Relaxed surfaces of Ru2B (P63/mmc)

Miller indices refer to the conventional cell with roughly a = 2.8 Å, c = 10.1 Å. A slab's termination, or an adsorbate's site, needn't be the most stable one. Unless it was free, the lattice is the bulk crystal's, which may come from another functional.

A (0001) slab (2 B and 4 Ru atoms), relaxed in r2SCAN:
6
Lattice="2.8172 0 0 -1.4086 2.4397 0 0 0 22.1405" pbc="T T F"
Ru 1.409 0.813 7.279
B 0 1.626 8.584
Ru 1.409 0.813 10.03
Ru 0 1.626 12.11
B 1.409 0.813 13.557
Ru 0 1.626 14.862

A (0001) slab with N added as an adsorbate (14 B, 1 N and 28 Ru atoms), relaxed in r2SCAN with the first 21 atoms held:
43
Lattice="-1.4086 7.3192 0 -7.0429 2.4397 0 0 0 22.1405" pbc="T T F"
Ru -1.409 0.813 6.029
Ru -5.634 3.253 6.029
Ru -2.817 3.253 6.029
Ru -7.043 5.693 6.029
Ru -4.226 5.693 6.029
Ru -1.409 5.693 6.029
Ru -5.634 8.132 6.029
B -2.817 1.626 7.334
B -7.043 4.066 7.334
B -4.226 4.066 7.334
B -1.409 4.066 7.334
B -5.634 6.506 7.334
B -2.817 6.506 7.334
B -7.043 8.946 7.334
Ru -1.409 0.813 8.78
Ru -5.634 3.253 8.78
Ru -2.817 3.253 8.78
Ru -7.043 5.693 8.78
Ru -4.226 5.693 8.78
Ru -1.409 5.693 8.78
Ru -5.634 8.132 8.78
Ru -2.81 1.627 10.863
Ru -7.056 4.079 10.874
Ru -4.209 4.072 10.874
Ru -1.408 4.066 10.862
Ru -5.638 6.512 10.863
Ru -2.821 6.5 10.863
Ru -7.047 8.928 10.874
B -5.634 3.253 12.23
B -1.376 0.761 12.307
B -2.81 3.222 12.314
B -7.02 5.715 12.314
B -4.287 5.691 12.307
B -1.439 5.702 12.314
B -5.605 8.187 12.307
Ru -2.717 1.591 13.627
Ru -1.409 4.066 13.62
Ru -2.898 6.436 13.627
Ru -5.655 6.61 13.627
Ru -7.028 4.063 13.671
Ru -4.236 4.055 13.67
Ru -7.047 8.96 13.671
N -5.634 3.253 14.751

A (0001) slab with N added as an adsorbate (14 B, 1 N and 28 Ru atoms), relaxed in r2SCAN with the first 21 atoms held:
43
Lattice="-1.4086 7.3192 0 -7.0429 2.4397 0 0 0 22.1405" pbc="T T F"
Ru -1.409 0.813 6.029
Ru -5.634 3.253 6.029
Ru -2.817 3.253 6.029
Ru -7.043 5.693 6.029
Ru -4.226 5.693 6.029
Ru -1.409 5.693 6.029
Ru -5.634 8.132 6.029
B -2.817 1.626 7.334
B -7.043 4.066 7.334
B -4.226 4.066 7.334
B -1.409 4.066 7.334
B -5.634 6.506 7.334
B -2.817 6.506 7.334
B -7.043 8.946 7.334
Ru -1.409 0.813 8.78
Ru -5.634 3.253 8.78
Ru -2.817 3.253 8.78
Ru -7.043 5.693 8.78
Ru -4.226 5.693 8.78
Ru -1.409 5.693 8.78
Ru -5.634 8.132 8.78
Ru -5.634 6.506 10.836
Ru -2.808 1.628 10.86
Ru -7.041 4.068 10.896
Ru -4.229 4.058 10.86
Ru -1.414 4.073 10.86
Ru -2.82 6.507 10.896
Ru -7.042 8.943 10.896
B -1.431 0.827 12.334
B -5.612 3.265 12.334
B -2.817 3.253 12.293
B -7.037 5.718 12.25
B -4.251 5.685 12.25
B -1.409 5.667 12.334
B -5.615 8.115 12.25
Ru -2.916 1.655 13.618
Ru -1.384 3.966 13.618
Ru -4.151 4.138 13.618
Ru -5.634 6.506 13.582
Ru -7.054 4.023 13.719
Ru -2.775 6.518 13.719
Ru -7.075 8.976 13.719
N 0 0 14.845

A (0001) slab with O added as an adsorbate (14 B, 1 O and 28 Ru atoms), relaxed in r2SCAN with the first 21 atoms held:
43
Lattice="-1.4086 7.3192 0 -7.0429 2.4397 0 0 0 22.1405" pbc="T T F"
Ru -1.409 0.813 6.029
Ru -5.634 3.253 6.029
Ru -2.817 3.253 6.029
Ru -7.043 5.693 6.029
Ru -4.226 5.693 6.029
Ru -1.409 5.693 6.029
Ru -5.634 8.132 6.029
B -2.817 1.626 7.334
B -7.043 4.066 7.334
B -4.226 4.066 7.334
B -1.409 4.066 7.334
B -5.634 6.506 7.334
B -2.817 6.506 7.334
B -7.043 8.946 7.334
Ru -1.409 0.813 8.78
Ru -5.634 3.253 8.78
Ru -2.817 3.253 8.78
Ru -7.043 5.693 8.78
Ru -4.226 5.693 8.78
Ru -1.409 5.693 8.78
Ru -5.634 8.132 8.78
Ru -2.815 1.629 10.865
Ru -7.057 4.075 10.864
Ru -4.211 4.074 10.864
Ru -1.408 4.066 10.863
Ru -5.638 6.507 10.865
Ru -2.816 6.502 10.865
Ru -7.043 8.93 10.864
B -5.634 3.253 12.217
B -1.381 0.771 12.31
B -2.829 3.243 12.317
B -7.028 5.687 12.317
B -4.276 5.69 12.31
B -1.411 5.708 12.317
B -5.612 8.178 12.31
Ru -2.729 1.606 13.621
Ru -1.409 4.067 13.61
Ru -2.879 6.44 13.621
Ru -5.661 6.593 13.621
Ru -7.022 4.044 13.656
Ru -4.256 4.06 13.656
Ru -7.034 8.975 13.656
O -5.634 3.253 14.898

A (0001) slab with O added as an adsorbate (14 B, 1 O and 28 Ru atoms), relaxed in r2SCAN with the first 21 atoms held:
43
Lattice="-1.4086 7.3192 0 -7.0429 2.4397 0 0 0 22.1405" pbc="T T F"
Ru -1.409 0.813 6.029
Ru -5.634 3.253 6.029
Ru -2.817 3.253 6.029
Ru -7.043 5.693 6.029
Ru -4.226 5.693 6.029
Ru -1.409 5.693 6.029
Ru -5.634 8.132 6.029
B -2.817 1.626 7.334
B -7.043 4.066 7.334
B -4.226 4.066 7.334
B -1.409 4.066 7.334
B -5.634 6.506 7.334
B -2.817 6.506 7.334
B -7.043 8.946 7.334
Ru -1.409 0.813 8.78
Ru -5.634 3.253 8.78
Ru -2.817 3.253 8.78
Ru -7.043 5.693 8.78
Ru -4.226 5.693 8.78
Ru -1.409 5.693 8.78
Ru -5.634 8.132 8.78
Ru -5.634 6.506 10.849
Ru -2.814 1.625 10.86
Ru -7.043 4.074 10.877
Ru -4.229 4.064 10.86
Ru -1.409 4.07 10.86
Ru -2.824 6.502 10.877
Ru -7.036 8.942 10.877
B -1.429 0.82 12.311
B -5.618 3.267 12.311
B -2.817 3.253 12.293
B -7.036 5.693 12.277
B -4.229 5.699 12.277
B -1.404 5.671 12.311
B -5.638 8.126 12.277
Ru -2.896 1.646 13.615
Ru -1.386 3.988 13.615
Ru -4.17 4.124 13.615
Ru -5.634 6.506 13.591
Ru -7.066 4.005 13.677
Ru -2.753 6.517 13.677
Ru -7.084 8.996 13.677
O 0 0 14.976
